Relaxed structures: amorphous Hf56Y34Ta10 oxide

A learned potential made each cell by melting and quenching, and DFT then relaxed it at 0 K.

A cell of the glass, with its volume free (Hf19O66Ta4Y12), relaxed in r2SCAN+rVV10:
101
Lattice="10.8739 0 0 0 10.8739 0 0 0 10.8739" pbc="T T T"
O 8.231 0.756 0.325
Hf 4.005 10.417 0.451
Hf 10.243 3.865 0.563
Hf 7.109 4.42 0.696
Ta 9.208 7.657 0.74
O 7.422 8.225 0.73
Hf 10.247 0.205 0.793
O 5.692 0.608 0.811
O 4.804 4.873 0.799
Hf 2.553 5.057 1.046
O 0.109 2.102 1.196
Hf 4.452 2.653 1.23
O 9.205 5.699 1.254
O 3.089 1.124 1.419
Y 5.364 7.006 1.439
O 8.477 3.285 1.773
O 3.105 6.768 1.836
Hf 1.992 8.482 1.772
O 0.213 7.482 1.88
O 0.756 10.127 1.999
Hf 7.289 1.025 2.223
O 3.741 9.412 2.182
O 0.679 4.552 2.298
O 3.163 3.657 2.411
O 6.767 5.466 2.403
O 6.035 2.728 2.505
O 9.27 0.27 2.749
Y 1.576 2.261 2.838
O 8.938 7.876 2.913
Hf 10.259 5.955 3.02
O 6.667 10.35 3.207
O 5.626 7.779 3.375
Hf 7.323 4.025 3.654
Y 10.737 9.121 3.922
O 1.994 8.341 4.032
Hf 7.306 8.575 4.037
O 7.889 2.044 4.08
O 10.614 2.77 4.234
O 9.082 4.827 4.16
Ta 9.603 1.264 4.413
Y 4.209 9.071 4.386
O 0.529 0.326 4.453
O 10.805 6.739 4.846
O 2.52 2.549 4.852
O 7.399 6.901 5.241
O 8.852 9.501 5.189
O 6.559 4.254 5.449
O 3.324 10.648 5.602
O 3.932 7.283 5.768
Y 10.415 4.428 5.886
Hf 1.871 7.312 5.879
O 6.274 9.318 5.865
Hf 1.767 0.896 5.962
O 1.677 5.26 6.024
O 9.235 1.01 6.235
O 6.374 1.075 6.212
Ta 2.78 3.692 6.399
O 4.351 4.635 6.45
Hf 5.861 6.19 6.432
O 0.482 8.699 6.422
Y 9.276 7.643 6.514
O 0.758 2.84 6.778
Hf 7.695 10.497 6.802
Hf 6.905 2.855 6.983
O 3.128 1.892 7.267
O 8.806 3.713 7.27
Y 4.594 0.207 7.403
O 0.879 0.369 7.628
O 7.502 6.922 7.672
O 10.258 5.807 7.774
O 6.483 4.683 7.933
O 8.991 9.324 7.985
O 3.296 9.301 8.052
Y 10.088 1.915 8.209
O 1.776 7.218 8.156
O 2.582 4.116 8.333
O 4.94 6.932 8.3
O 7.983 1.428 8.359
O 5.541 2.263 8.359
O 6.394 10.275 8.626
Hf 8.333 5.321 8.688
Y 0.374 9.431 8.666
Hf 1.14 5.366 8.942
Ta 3.486 7.861 9.169
Y 2.133 1.939 9.333
Y 4.719 4.579 9.33
Y 6.927 8.174 9.379
O 0.251 3.417 9.522
O 3.889 0.593 9.628
Hf 6.602 1.152 9.784
O 9.073 6.974 9.842
O 0.223 0.583 9.902
O 3.015 6.058 10.021
O 8.63 3.964 10.146
O 6.731 5.888 10.215
O 4.881 8.524 10.489
O 2.344 8.941 10.646
O 6.029 2.96 10.662
O 3.102 3.367 10.669
O 10.06 9.184 10.839
O 0.733 5.436 10.866

A cell of the glass, with its volume free (Hf20O64Ta3Y11), relaxed in r2SCAN+rVV10:
98
Lattice="10.7975 0 0 0 10.7975 0 0 0 10.7975" pbc="T T T"
Hf 8.706 6.324 0.145
O 10.562 7.457 0.143
Hf 5.294 1.348 0.292
Y 3.969 5.995 0.443
O 8.649 1.223 0.524
O 0.467 1.715 0.783
O 5.313 3.428 0.754
Hf 2.319 0.556 0.979
O 7.642 4.792 0.971
Hf 8.107 10.03 0.963
O 4.124 10.639 1.195
Y 1.282 3.916 1.417
Hf 1.184 8.061 1.537
O 5.665 6.594 1.833
O 3.069 7.65 1.934
Y 5.017 8.781 1.906
O 3.291 4.795 2.09
O 0.904 6.039 2.089
O 2.662 2.186 2.245
Hf 9.845 1.339 2.292
O 8.84 6.825 2.271
O 1.413 10.042 2.251
O 5.583 1.495 2.455
Hf 4.462 3.17 2.617
O 6.98 9.557 2.616
O 9.436 10.242 2.598
Hf 7.183 5.632 2.866
O 8.316 2.069 3.278
O 0.168 3.688 3.415
O 0.298 8.092 3.473
O 5.9 4.27 3.698
Hf 10.536 5.848 3.739
Y 3.325 6.309 3.752
O 8.747 4.758 3.947
O 4.435 8.283 3.962
Y 8.766 8.496 3.994
O 0.063 1.173 4.053
Hf 0.83 10.021 4.24
Y 6.683 0.702 4.323
O 3.578 3.566 4.446
O 7.082 7.029 4.421
O 2.509 0.403 4.557
Y 1.771 2.474 4.819
Hf 9.324 2.995 4.828
O 1.485 5.872 4.84
Hf 5.774 8.19 5.373
O 7.399 9.553 5.389
O 9.766 6.759 5.534
O 10.058 9.698 5.456
Hf 5.132 4.036 5.632
O 4.701 6.168 5.559
O 4.957 10.265 5.646
O 8.35 1.355 5.766
O 5.94 2.238 5.923
O 1.939 9.147 5.862
O 0.13 2.982 6.156
Ta 3.239 10.596 6.262
O 8.579 3.876 6.514
Y 0.935 7.16 6.484
O 2.81 1.53 6.883
Hf 8.794 10.473 6.875
O 3.663 4.27 7.085
O 6.277 4.681 7.256
O 5.965 7.556 7.34
Y 8.021 6.15 7.374
Hf 7.216 2.311 7.579
Hf 4.611 5.982 7.715
O 3.01 7.148 7.825
O 7.023 0.182 7.854
Hf 10.128 3.542 7.909
O 0.681 5.154 7.941
O 8.413 8.618 7.864
O 3.57 9.869 8.087
O 9.088 1.675 8.2
O 10.352 10.377 8.3
O 0.876 7.942 8.607
Y 2.813 3.015 8.69
O 8.283 3.89 8.95
Y 6.437 9.094 8.938
O 0.645 2.417 8.995
O 9.589 6.51 8.951
Ta 2.821 8.56 9.244
O 6.074 2.342 9.301
Hf 9.893 8.655 9.292
O 4.717 4.991 9.467
O 7.112 6.187 9.579
Ta 0.718 5.965 9.713
Hf 10.157 1.03 9.816
Hf 6.582 4.253 10.051
O 4.508 8.138 10.078
O 2.082 4.597 10.218
O 3.423 1.628 10.303
O 2.161 7.063 10.513
O 1.905 9.711 10.481
O 8.058 8.375 10.575
O 6.416 10.483 10.717
O 10.35 4.886 10.784
O 9.996 10.025 10.784

A cell of the glass, with its volume free (Hf19O66Ta4Y12), relaxed in r2SCAN+rVV10:
101
Lattice="10.9938 0 0 0 10.9938 0 0 0 10.9938" pbc="T T T"
O 10.215 2.563 0.043
Hf 8.3 3.792 0.216
O 3.913 10.706 0.217
O 3.852 4.784 0.387
Hf 0.419 10.977 0.376
Hf 10.88 6.399 0.547
O 1.622 9.456 0.826
Y 5.516 6.162 0.885
Hf 3.08 2.988 0.971
Ta 7.83 0.761 1.065
O 4.264 8.143 1.154
O 9.772 4.914 1.299
O 1.467 1.509 1.411
O 9.622 0.145 1.516
O 9.543 7.919 1.528
O 6.927 4.415 1.557
O 7.428 9.622 1.635
O 1.538 4.13 1.724
Hf 10.855 3.037 1.889
O 1.207 6.958 1.919
Y 5.049 9.982 2.03
O 8.665 2.45 2.086
O 6.354 0.888 2.179
O 6.864 6.773 2.611
O 3.745 2.084 2.724
Hf 1.734 8.792 2.824
O 4.112 5.886 3.127
Hf 8.163 8.235 3.07
Y 8.276 4.897 3.17
O 3.179 10.157 3.172
O 0.554 10.282 3.245
Y 1.958 5.445 3.442
Hf 2.152 0.965 3.538
O 0.246 1.892 3.549
O 10.48 4.225 3.633
Y 9.651 0.393 3.85
Y 5.678 2.248 3.996
O 9.08 6.794 4.098
O 6.136 8.727 4.086
Hf 5.519 6.666 4.206
O 1.901 7.527 4.458
O 8.547 9.653 4.468
O 2.067 3.175 4.609
O 6.683 5.039 4.627
O 7.664 1.28 4.843
O 5.125 0.323 4.943
Ta 0.169 3.166 5.186
O 1.99 0.449 5.433
Hf 6.816 10.339 5.384
O 0.864 5.269 5.482
O 10.305 1.389 5.721
O 4.923 3.297 5.66
O 9.349 3.748 5.937
Y 9.726 5.966 5.926
O 4.948 6.614 6.103
Hf 1.8 6.897 6.441
Y 3.655 10.506 6.505
Y 3.076 3.333 6.679
Hf 8.556 1.924 6.813
Y 6.171 4.814 6.783
O 3.06 8.352 6.846
O 5.72 9.385 6.926
O 7.744 0.036 7.111
O 0.854 3.08 7.057
O 8.095 5.939 7.197
O 0.007 7.151 7.308
Y 0.708 0.766 7.442
O 10.846 9.82 7.411
O 2.675 5.449 7.545
O 3.01 1.369 7.631
O 7.042 2.903 7.76
Hf 4.75 7.73 7.929
O 9.837 1.803 8.286
O 4.522 3.825 8.516
O 5.978 6.31 8.484
Ta 10.722 8.567 8.747
O 3.296 10.051 8.739
Hf 6.722 10.154 8.684
O 5.513 0.89 8.808
O 8.17 8.558 8.804
Hf 7.912 6.296 9.14
Y 0.011 3.456 9.233
Ta 5.904 2.788 9.375
O 1.362 8.33 9.503
O 5.413 8.897 9.508
Hf 3.386 0.9 9.579
O 9.206 4.712 9.603
Hf 2.947 5.109 9.582
O 3.637 7.015 9.606
O 1.278 0.621 9.711
O 2.261 3.072 9.994
O 6.726 4.459 9.997
O 9.793 7.21 9.999
O 1.029 5.442 10.15
O 10.183 9.78 10.24
O 7.635 10.643 10.436
Hf 3.243 8.883 10.475
O 7.365 2.066 10.684
O 4.593 2.256 10.751
O 7.275 7.114 10.924
Hf 8.464 8.753 10.955

A cell of the glass, with its volume free (Hf20O67Ta3Y13), relaxed in r2SCAN+rVV10:
103
Lattice="10.8688 0 0 0 10.8688 0 0 0 10.8688" pbc="T T T"
O 8.179 4.843 0.173
Hf 9.429 10.627 0.244
O 6.715 7.06 0.56
O 10.38 6.413 0.821
O 9.888 2.925 0.911
O 1.839 4.965 0.864
Ta 6.43 5.237 0.889
O 6.313 3.123 1.021
O 4.184 9.055 1.084
O 1.43 7.972 1.19
O 9.33 8.873 1.239
O 7.957 0.867 1.331
Hf 0.691 1.854 1.295
O 2.21 0.264 1.628
Y 6.027 10.188 1.759
O 10.32 0.478 2.135
O 4.847 5.155 2.162
O 3.642 2.982 2.269
Y 9.677 4.799 2.258
Hf 10.669 7.92 2.507
Hf 2.893 8.649 2.533
O 5.183 1.073 2.666
O 7.328 4.685 2.726
Hf 2.522 4.789 2.732
Hf 5.67 3.038 2.895
O 1.195 2.967 2.958
O 6.162 8.039 3.013
Hf 3.192 0.997 3.235
O 0.73 5.874 3.197
O 3.29 6.819 3.237
O 9.119 6.878 3.185
Hf 8.744 0.708 3.385
O 3.724 10.013 3.7
O 7.245 10.312 3.825
O 7.288 2.2 3.91
Hf 5.295 6.467 3.883
O 1.193 8.654 3.912
O 9.652 9.415 3.897
Hf 7.896 8.224 4.09
O 9.509 3.808 4.204
O 5.536 4.224 4.625
O 1.645 0.697 4.831
O 2.678 4.62 4.78
O 7.142 6.328 4.775
O 4.093 1.864 4.89
Hf 7.737 4.207 4.931
O 9.88 0.992 5.056
Y 0.46 3.01 5.195
Y 1.331 6.529 5.332
Hf 0.19 10.06 5.293
O 4.805 7.418 5.538
Y 6.192 0.892 5.566
Hf 4.03 3.618 5.984
O 7.926 8.518 6.043
O 0.122 5.002 6.212
O 7.72 2.593 6.382
O 0.004 8.066 6.429
Hf 2.863 0.741 6.537
O 4.557 10.609 6.581
O 2.283 2.764 6.665
O 7.897 5.042 6.81
O 1.791 9.807 6.778
Y 6.547 6.817 6.915
O 5.112 2.225 7.124
O 4.963 4.977 7.116
O 2.496 6.709 7.217
Y 3.847 8.598 7.169
O 10.074 10.38 7.257
O 7.428 0.275 7.374
O 10.799 2.508 7.507
Hf 9.021 1.631 7.664
Y 9.824 5.276 7.948
Hf 8.07 9.268 7.86
O 6.151 8.972 8.018
Y 6.485 3.679 8.089
Ta 0.262 8.886 8.195
O 4.897 7.021 8.419
O 2.385 0.953 8.507
O 8.196 7.167 8.459
Hf 3.506 5.67 8.555
Hf 1.585 2.874 8.712
O 3.438 3.657 8.835
Y 5.598 0.254 8.893
O 8.652 3.396 8.856
O 10.853 7.09 9.121
O 1.042 4.84 9.246
O 3.923 9.681 9.188
O 9.531 9.259 9.419
O 1.541 9.168 9.453
O 8.802 1.024 9.618
O 6.347 2.224 9.632
O 5.387 4.913 10.182
O 2.998 6.809 10.176
Y 5.169 8.178 10.192
Hf 2.533 10.795 10.323
O 6.795 9.777 10.508
O 0.388 0.378 10.615
Ta 1.211 6.38 10.643
Y 8.736 7.37 10.561
O 4.334 0.805 10.694
O 1.996 2.327 10.655
Hf 8.065 2.615 10.748
Y 4.245 2.912 10.81

A cell of the glass, with its volume free (Hf19O66Ta4Y12), relaxed in r2SCAN+rVV10:
101
Lattice="10.9635 0 0 0 10.9635 0 0 0 10.9635" pbc="T T T"
O 9.709 4.617 0.188
O 7.152 4.881 0.165
Y 6.011 9.382 0.209
O 4.61 3.461 0.404
O 0.432 9.897 0.446
O 8.404 10.031 0.586
Y 2.509 10.714 0.572
Hf 2.623 3.191 0.788
Y 0.589 5.988 0.805
O 3.863 8.943 0.939
Hf 8.286 3.281 1.126
Ta 5.437 1.605 1.19
O 8.536 7.132 1.308
Hf 9.743 8.9 1.616
O 3.605 1.491 1.74
O 2.724 5.447 1.821
Hf 4.148 7.004 1.828
O 5.925 10.899 1.838
O 0.477 7.793 2.097
O 5.915 8.135 2.135
O 6.479 2.701 2.357
O 1.512 2.938 2.384
O 9.282 2.661 2.713
O 0.227 5.288 2.883
Hf 7.311 6.886 2.905
O 7.835 4.94 2.963
O 10.609 10.146 3.002
O 2.441 10.552 2.991
O 5.274 5.958 3.257
Y 4.587 9.844 3.27
O 3.286 7.988 3.4
O 8.599 8.482 3.397
Hf 1.306 8.953 3.454
Ta 1.96 4.707 3.564
O 3.567 3.6 3.825
Y 9.764 0.947 4.014
Y 2.426 1.629 4.086
Y 5.835 3.961 4.168
Y 9.604 4.386 4.165
O 6.685 10.461 4.353
O 4.427 0.845 4.527
O 0.844 3.719 4.805
O 2.383 6.016 4.869
O 6.976 7.218 4.961
O 0.574 1.072 5.225
Hf 7.95 9.133 5.208
Y 4.482 6.901 5.349
O 0.799 8.599 5.277
O 4.481 9.25 5.551
O 9.268 10.491 5.589
O 9.445 2.607 5.664
Ta 5.71 0.377 5.791
O 7.519 4.451 5.762
O 9.797 6.029 5.77
O 4.712 4.796 5.976
O 6.56 1.983 6.089
Y 0.867 6.655 6.442
O 2.594 2.294 6.553
Hf 0.42 2.801 6.558
Hf 7.973 6.214 6.608
O 6.682 9.919 6.783
Y 0.086 10.203 6.79
O 2.238 10.671 6.829
O 8.443 8.213 7.131
Hf 8.137 3.107 7.268
Hf 3.453 3.999 7.257
O 1.521 4.56 7.329
O 3.151 7.423 7.326
Hf 3.601 9.41 7.331
O 6.064 7.094 7.377
O 4.684 0.323 7.569
O 0.522 8.249 7.82
O 9.973 3.519 7.963
O 0.644 1.497 8.148
Ta 6.845 8.597 8.223
Hf 2.594 1.092 8.404
O 7.988 1.402 8.369
O 8.233 5.535 8.462
O 6.447 3.439 8.559
O 4.067 2.572 8.685
O 4.047 5.234 8.801
Hf 5.926 1.408 8.969
O 4.864 8.768 8.972
O 10.116 10.213 8.955
O 2.385 10.09 9.287
O 6.915 10.384 9.34
Hf 3.672 7.104 9.364
Hf 0.566 8.795 9.71
Y 10.957 3.004 9.834
O 7.314 7.823 9.902
Hf 8.772 0.248 9.959
Hf 5.534 4.519 10.013
O 1.979 7.326 10.298
O 1.991 1.723 10.44
Hf 8.556 6.216 10.387
O 4.777 0.569 10.475
O 10.252 7.405 10.457
O 1.488 4.344 10.613
O 6.878 2.016 10.83
O 9.438 1.908 10.93
O 4.858 6.434 10.888
